Relaxed surfaces of Sr2MgIn3 (Fmmm)

Miller indices refer to the conventional cell with roughly a = 8.0 Å, b = 10.3 Å, c = 17.8 Å. A slab's termination, or an adsorbate's site, needn't be the most stable one. Unless it was free, the lattice is the bulk crystal's, which may come from another functional.

A (100) slab with N added as an adsorbate (12 In, 4 Mg, 1 N and 8 Sr atoms), relaxed in RPBE with the first 13 atoms held:
25
Lattice="10.4127 0 0 -5.2063 9.0225 0 0 0 23.6258" pbc="T T F"
Sr 0 0 6.916
Mg 5.206 3.021 8.533
Mg 0 6.001 8.533
In 2.62 1.527 8.811
In 7.793 1.527 8.811
In 0 3.03 8.775
In 5.206 5.993 8.775
In -2.586 7.495 8.811
In 2.586 7.495 8.811
Sr 0 0 10.551
Sr 5.206 0 10.567
Sr -2.603 4.511 10.559
Sr 2.603 4.511 10.559
In 2.649 1.533 12.303
In 7.764 1.533 12.303
In 0 6.011 12.44
Mg 5.206 6.028 12.527
In -2.638 7.525 12.524
In 2.638 7.525 12.524
Mg 0 2.834 12.797
In 5.206 3.08 13.001
N 0 4.43 14.082
Sr 5.206 0.015 14.482
Sr -2.273 4.634 14.668
Sr 2.273 4.634 14.668

A (111) slab with N added as an adsorbate (12 In, 4 Mg, 1 N and 8 Sr atoms), relaxed in RPBE with the first 16 atoms held:
25
Lattice="6.6373 0 0 -2.5534 9.583 0 0 0 25.5353" pbc="T T F"
In 3.568 4.149 6.768
In -1.086 8.965 6.778
Sr 4.604 0.845 6.856
Sr 0.014 5.694 6.884
Mg 1.341 2.27 7.635
In 3.387 7.058 7.711
In 5.625 3.258 9.481
Mg 1.023 8.071 9.494
Sr 2.304 4.684 10.003
Sr -2.296 9.478 9.997
In 3.576 1.287 10.496
In -1.013 6.118 10.505
In 1.528 2.166 12.531
In 3.576 6.997 12.54
Sr 4.848 3.6 13.032
Sr 0.258 8.39 13.038
In 1.571 5.005 13.788
Mg 6.392 0.116 13.901
N -1.88 7.87 14.468
Mg -0.915 6.173 15.276
In 3.859 1.226 15.375
Sr 2.753 7.432 16.15
Sr 0.509 2.795 16.318
In 3.684 4.101 16.274
In -0.877 8.998 16.48

A (111) slab with N added as an adsorbate (12 In, 4 Mg, 1 N and 8 Sr atoms), relaxed in RPBE with the first 16 atoms held:
25
Lattice="6.6373 0 0 -2.5534 9.583 0 0 0 25.5353" pbc="T T F"
In 3.568 4.149 6.768
In -1.086 8.965 6.778
Sr 4.604 0.845 6.856
Sr 0.014 5.694 6.884
Mg 1.341 2.27 7.635
In 3.387 7.058 7.711
In 5.625 3.258 9.481
Mg 1.023 8.071 9.494
Sr 2.304 4.684 10.003
Sr -2.296 9.478 9.997
In 3.576 1.287 10.496
In -1.013 6.118 10.505
In 1.528 2.166 12.531
In 3.576 6.997 12.54
Sr 4.848 3.6 13.032
Sr 0.258 8.39 13.038
In 1.499 5.03 13.675
Mg 6.195 0.212 13.77
In 3.743 1.211 15.349
Mg -0.409 5.913 15.877
N 1.532 4.997 16.105
Sr 0.601 2.644 16.237
In 3.646 4.154 16.235
Sr 2.589 7.34 16.258
In -0.919 8.853 16.294

A (100) slab with O added as an adsorbate (12 In, 4 Mg, 1 O and 8 Sr atoms), relaxed in RPBE with the first 13 atoms held:
25
Lattice="10.4127 0 0 -5.2063 9.0225 0 0 0 23.6258" pbc="T T F"
Sr 0 0 6.916
Mg 5.206 3.021 8.533
Mg 0 6.001 8.533
In 2.62 1.527 8.811
In 7.793 1.527 8.811
In 0 3.03 8.775
In 5.206 5.993 8.775
In -2.586 7.495 8.811
In 2.586 7.495 8.811
Sr 0 0 10.551
Sr 5.206 0 10.567
Sr -2.603 4.511 10.559
Sr 2.603 4.511 10.559
In 5.206 3.024 12.287
In -2.55 7.472 12.292
In 2.55 7.472 12.292
In 2.588 1.521 12.446
In 7.825 1.521 12.446
Mg 0 3.022 12.547
Mg 5.206 6.23 12.93
In 0 5.942 13.139
Sr 5.206 0.069 14.421
Sr 3.071 4.592 14.727
Sr 7.342 4.592 14.727
O 5.206 5.369 14.737

A (100) slab with CO added as an adsorbate (1 C, 12 In, 4 Mg, 1 O and 8 Sr atoms), relaxed in RPBE with the first 13 atoms held:
26
Lattice="10.4127 0 0 -5.2063 9.0225 0 0 0 23.6258" pbc="T T F"
Sr 0 0 6.916
Mg 5.206 3.021 8.533
Mg 0 6.001 8.533
In 2.62 1.527 8.811
In 7.793 1.527 8.811
In 0 3.03 8.775
In 5.206 5.993 8.775
In -2.586 7.495 8.811
In 2.586 7.495 8.811
Sr 0 0 10.551
Sr 5.206 0 10.567
Sr -2.603 4.511 10.559
Sr 2.603 4.511 10.559
In 2.628 7.514 12.243
In -2.634 7.514 12.347
Mg 0.006 2.952 12.398
In -0.026 5.953 12.386
In 7.76 1.549 12.463
In 2.672 1.562 12.464
Mg 5.202 5.969 12.527
In 5.206 3.019 13.294
Sr -2.264 4.72 14.627
Sr 2.257 4.764 14.648
Sr 0.021 8.604 14.588
C -0.169 5.935 15.322
O 0.875 6.525 15.814

A (100) slab with CO added as an adsorbate (1 C, 12 In, 4 Mg, 1 O and 8 Sr atoms), relaxed in RPBE with the first 15 atoms held:
26
Lattice="10.4127 0 0 -5.2063 9.0225 0 0 0 23.6258" pbc="T T F"
Sr -2.603 4.511 6.544
Sr 2.603 4.511 6.544
Sr 5.206 0 6.616
In 5.206 3.056 8.208
In 0 5.967 8.208
In 2.601 1.528 8.708
In 7.812 1.528 8.708
Mg 0 3.003 8.717
Mg 5.206 6.02 8.717
In -2.606 7.495 8.708
In 2.606 7.495 8.708
Sr 0 0 10.574
Sr 5.206 0 10.559
Sr -2.603 4.511 10.567
Sr 2.603 4.511 10.567
In 2.622 1.523 12.296
In 7.801 1.518 12.291
In 5.202 5.987 12.318
In -2.6 7.494 12.294
In 2.591 7.49 12.296
In -0.003 3.032 12.383
Mg 5.211 3.017 12.587
Mg -0.004 6.007 12.591
Sr 0.016 0.019 14.257
C 1.057 2.136 15.648
O 1.502 3.005 16.267

A (111) slab with O added as an adsorbate (12 In, 4 Mg, 1 O and 8 Sr atoms), relaxed in RPBE with the first 16 atoms held:
25
Lattice="6.6373 0 0 -2.5534 9.583 0 0 0 25.5353" pbc="T T F"
In 3.568 4.149 6.768
In -1.086 8.965 6.778
Sr 4.604 0.845 6.856
Sr 0.014 5.694 6.884
Mg 1.341 2.27 7.635
In 3.387 7.058 7.711
In 5.625 3.258 9.481
Mg 1.023 8.071 9.494
Sr 2.304 4.684 10.003
Sr -2.296 9.478 9.997
In 3.576 1.287 10.496
In -1.013 6.118 10.505
In 1.528 2.166 12.531
In 3.576 6.997 12.54
Sr 4.848 3.6 13.032
Sr 0.258 8.39 13.038
In 1.587 5.068 13.641
Mg 6.121 0.161 13.707
Mg -0.894 6.008 15.302
In 3.509 1.094 15.378
O 5.346 4.107 15.389
Sr 0.26 2.532 16.162
Sr 2.352 7.44 16.285
In -1.173 8.75 16.293
In 3.334 3.988 16.377

A (111) slab with O added as an adsorbate (12 In, 4 Mg, 1 O and 8 Sr atoms), relaxed in RPBE with the first 16 atoms held:
25
Lattice="6.6373 0 0 -2.5534 9.583 0 0 0 25.5353" pbc="T T F"
In 3.568 4.149 6.768
In -1.086 8.965 6.778
Sr 4.604 0.845 6.856
Sr 0.014 5.694 6.884
Mg 1.341 2.27 7.635
In 3.387 7.058 7.711
In 5.625 3.258 9.481
Mg 1.023 8.071 9.494
Sr 2.304 4.684 10.003
Sr -2.296 9.478 9.997
In 3.576 1.287 10.496
In -1.013 6.118 10.505
In 1.528 2.166 12.531
In 3.576 6.997 12.54
Sr 4.848 3.6 13.032
Sr 0.258 8.39 13.038
In 1.547 5.018 13.741
Mg 6.211 0.195 13.936
In 3.56 1.379 15.21
Mg -0.782 5.928 15.496
O 6.549 0.037 15.963
Sr 0.359 2.355 16.334
Sr 2.733 7.625 16.305
In 3.499 4.192 16.355
In -0.579 8.779 16.546

A (111) slab with CO added as an adsorbate (1 C, 12 In, 4 Mg, 1 O and 8 Sr atoms), relaxed in RPBE with the first 16 atoms held:
26
Lattice="6.6373 0 0 -2.5534 9.583 0 0 0 25.5353" pbc="T T F"
In 3.568 4.149 6.768
In -1.086 8.965 6.778
Sr 4.604 0.845 6.856
Sr 0.014 5.694 6.884
Mg 1.341 2.27 7.635
In 3.387 7.058 7.711
In 5.625 3.258 9.481
Mg 1.023 8.071 9.494
Sr 2.304 4.684 10.003
Sr -2.296 9.478 9.997
In 3.576 1.287 10.496
In -1.013 6.118 10.505
In 1.528 2.166 12.531
In 3.576 6.997 12.54
Sr 4.848 3.6 13.032
Sr 0.258 8.39 13.038
Mg 6.175 0.21 13.738
In 1.554 5.025 13.758
In 3.742 1.206 15.333
Mg -0.777 5.961 15.585
In 3.604 4.082 16.228
In -1.001 8.91 16.226
Sr 0.531 2.666 16.3
Sr 2.542 7.458 16.321
C 1.173 4.957 17.444
O 1.351 5.956 18.1

A (111) slab (12 In, 4 Mg and 8 Sr atoms), relaxed in r2SCAN+rVV10 with the first 12 atoms held:
24
Lattice="6.4592 0 0 -2.499 9.3138 0 0 0 25.2822" pbc="T T F"
In 5.513 3.147 10.667
Mg 1.038 7.826 10.672
Sr 2.283 4.534 11.156
Sr -2.192 9.189 11.161
In 3.537 1.237 11.649
In -0.946 5.915 11.66
In 1.56 2.087 13.622
In 3.537 6.765 13.633
Sr 4.79 3.468 14.126
Sr 0.307 8.127 14.122
Mg 6.036 0.176 14.611
In 1.56 4.855 14.615
Sr 4.554 0.781 8.028
In 3.56 4.003 8.083
Sr 0.114 5.505 8.056
In -1.002 8.678 8.07
Mg 1.378 2.173 8.861
In 3.381 6.822 8.958
In 3.692 1.18 16.324
Mg -0.764 5.829 16.421
Sr 0.5 2.497 17.226
In 3.513 3.999 17.199
In -0.883 8.638 17.213
Sr 2.519 7.221 17.254

A (102) slab (24 In, 8 Mg and 16 Sr atoms), relaxed in r2SCAN+rVV10 with the first 24 atoms held:
48
Lattice="10.1153 0 0 5.0576 11.8918 0 0 0 25.2918" pbc="T T F"
In 5.058 1.583 10.662
Mg 10.115 1.584 10.663
In 7.591 7.547 10.678
In 12.639 7.547 10.678
Sr 5.058 5.109 11.16
Sr 10.115 5.101 11.17
Sr 7.586 11.051 11.165
Sr 12.644 11.051 11.165
In 2.534 2.664 11.652
In 7.582 2.664 11.652
Mg 5.058 8.626 11.667
In 10.115 8.627 11.668
In 2.534 4.832 13.64
In 7.582 4.832 13.64
In 5.058 10.76 13.623
Mg 10.115 10.761 13.624
Sr 5.058 2.386 14.131
Sr 10.115 2.395 14.122
Sr 7.586 8.336 14.127
Sr 12.644 8.336 14.127
In 5.058 5.913 14.63
Mg 10.115 5.912 14.629
In 7.582 11.841 14.614
In 12.649 11.841 14.614
In 10.115 3.846 8.029
Sr 2.396 1.536 8.11
Sr 7.719 1.536 8.11
Sr 5.058 7.512 8.1
Sr 10.115 7.512 8.093
In 7.568 9.734 8.089
In 12.663 9.734 8.089
Mg 5.058 3.774 8.159
In 2.521 5.022 8.93
In 7.594 5.022 8.93
In 5.058 10.956 8.941
Mg 10.115 11.016 8.868
In 2.521 2.474 16.362
In 7.594 2.474 16.362
Mg 5.058 8.371 16.424
In 10.115 8.431 16.351
Mg 5.058 3.721 17.133
Sr 7.719 5.96 17.182
Sr 12.512 5.96 17.182
In 7.605 9.654 17.202
In 12.626 9.654 17.202
Sr 5.058 11.875 17.199
Sr 10.115 11.875 17.192
In 10.115 3.649 17.263

A (115) slab (24 In, 8 Mg and 16 Sr atoms), relaxed in r2SCAN+rVV10 with the first 20 atoms held:
48
Lattice="6.4592 0 0 0.4236 18.0073 0 0 0 26.6538" pbc="T T F"
Sr 1.245 7.166 11.027
Sr 4.691 16.165 11.03
In 0.523 3.7 11.275
In 3.96 12.713 11.297
In 4.475 7.875 12.316
In 1.461 16.87 12.293
Sr 3.752 4.409 12.564
Sr 0.731 13.417 12.561
In 3.014 0.947 12.81
Mg 6.459 9.965 12.828
In 0.523 5.132 13.844
Mg 3.96 14.122 13.826
Sr 6.243 1.67 14.09
Sr 3.23 10.669 14.093
In 5.944 16.212 14.338
In 2.499 7.217 14.36
In 3.014 2.379 15.379
In 6.459 11.374 15.356
Sr 5.729 7.922 15.624
Sr 2.715 16.921 15.627
Mg 0.562 6.816 7.891
In 4.009 15.782 7.898
Sr 2.499 12.561 8.032
Sr 5.431 3.576 8.104
In 5.358 0.021 8.284
In 2.407 9.03 8.267
In 2.244 4.517 8.963
In 5.742 13.464 9.031
Sr 2.042 1.055 9.267
Sr 5.468 10.018 9.318
Mg 1.184 15.734 9.332
In 4.263 6.714 9.422
Mg 5.282 1.354 10.883
In 2.191 10.447 10.872
Mg 4.714 4.725 15.771
In 1.769 13.639 15.782
In 6.156 17.372 17.232
Mg 2.776 8.353 17.322
Sr 4.951 14.068 17.336
Sr 1.495 5.025 17.387
In 4.678 10.622 17.623
In 1.293 1.563 17.691
In 4.638 6.059 18.37
In 1.553 15.057 18.386
Sr 4.565 2.503 18.55
Sr 1.462 11.526 18.621
In 6.411 8.305 18.756
Mg 3.399 17.271 18.763

A (131) slab (24 In, 8 Mg and 16 Sr atoms), relaxed in r2SCAN+rVV10 with the first 20 atoms held:
48
Lattice="9.6432 0 0 -4.6217 12.0679 0 0 0 26.6373" pbc="T T F"
Sr 0.84 3.783 11.02
Sr -1.474 9.812 11.023
In 6.974 3.23 11.275
In 4.685 9.253 11.275
In 2.67 1.009 12.301
In 0.337 7.054 12.301
Sr 8.804 0.456 12.556
Sr 6.495 6.496 12.553
In 3.011 5.941 12.815
Mg 0.679 11.982 12.806
In -1.337 3.734 13.823
Mg -3.627 9.761 13.831
Sr 4.822 3.179 14.084
Sr 2.513 9.219 14.082
In 1.337 2.621 14.336
In -0.996 8.666 14.337
In 6.633 0.422 15.362
In 4.343 6.445 15.362
Sr 0.834 5.892 15.617
Sr -1.474 11.931 15.615
In 0.262 4.425 7.887
Mg -2.053 10.232 7.88
Sr 6.37 4.569 8.003
Sr 3.983 10.65 8.09
In 2.922 3.382 8.267
In 0.711 9.465 8.253
In 8.374 1.894 8.98
In 6.022 7.897 8.979
Sr 5.026 0.848 9.231
Mg -0.828 6.936 9.313
Sr 2.731 6.922 9.334
In 1.489 0.743 9.447
Mg 4.219 3.993 10.86
In 1.899 10.114 10.856
Mg 7.098 5.682 15.777
In 4.796 11.629 15.782
In 0.185 8.932 17.191
Mg 2.502 2.739 17.324
Sr 8.586 2.753 17.303
Sr -3.352 8.827 17.407
In 5.295 1.778 17.658
In 2.943 7.781 17.657
In 0.962 0.21 18.384
In -1.249 6.293 18.37
Sr 2.712 11.093 18.547
Sr 4.947 5.106 18.635
In 1.412 5.25 18.751
Mg -0.895 11.511 18.757

A (111) slab (12 In, 4 Mg and 8 Sr atoms), relaxed in r2SCAN+rVV10 with the first 12 atoms held:
24
Lattice="6.4592 0 0 -2.499 9.3138 0 0 0 25.2706" pbc="T T F"
In 3.022 4.212 10.655
In -1.461 8.89 10.666
Sr 4.267 0.938 11.155
Sr -0.208 5.593 11.16
Mg 1.038 2.301 11.644
In 3.022 6.98 11.649
In 5.513 3.147 13.622
Mg 1.038 7.826 13.627
Sr 2.283 4.534 14.111
Sr -2.192 9.189 14.116
In 3.537 1.237 14.604
In -0.946 5.915 14.615
In 0.959 5.091 8.004
Sr 2.11 1.986 8.132
Sr 4.015 6.433 8.137
Mg 5.474 0.437 8.162
In 5.349 3.233 8.913
In 0.818 7.905 8.927
In 1.258 2.222 16.344
In 3.186 6.895 16.358
Mg 5.559 0.377 17.109
Sr 4.519 3.695 17.134
Sr -0.034 8.142 17.139
In 1.117 5.037 17.266

A (113) slab (18 In, 6 Mg and 12 Sr atoms), relaxed in r2SCAN+rVV10 with the first 16 atoms held:
36
Lattice="6.4592 0 0 -1.0377 12.8809 0 0 0 28.2652" pbc="T T F"
Mg 3.537 0.715 11.982
In 5.521 2.867 11.983
In 3.014 7.169 12.001
Mg 4.998 9.32 12.001
Sr 2.291 3.862 13.066
Sr 1.768 10.306 13.062
In 1.553 0.557 14.128
In 5.521 4.868 14.137
In 1.038 7.016 14.143
In 4.998 11.29 14.122
Sr 4.782 1.564 15.2
Sr 4.267 8.001 15.203
In 1.553 2.559 16.283
Mg 3.537 4.711 16.283
Mg 1.038 8.986 16.264
In 3.022 11.138 16.264
Mg 5.525 4.998 8.066
In 1.039 7.102 8.069
Sr 4.056 8.534 8.677
Sr 3.97 1.925 8.819
In 0.822 3.084 9.591
In 2.921 5.234 9.645
In 0.823 9.293 10.005
In 2.804 11.45 9.968
Sr -0.6 12.613 10.724
Sr -0.293 6.161 11.112
Sr -0.13 12.146 17.153
Sr 0.177 5.693 17.541
In 3.231 6.857 18.297
In 5.212 9.013 18.26
In 4.152 0.192 18.62
In 6.251 2.342 18.674
Sr 3.103 3.501 19.446
Sr 1.98 9.772 19.588
Mg 1.548 0.427 20.199
In 4.996 11.205 20.196
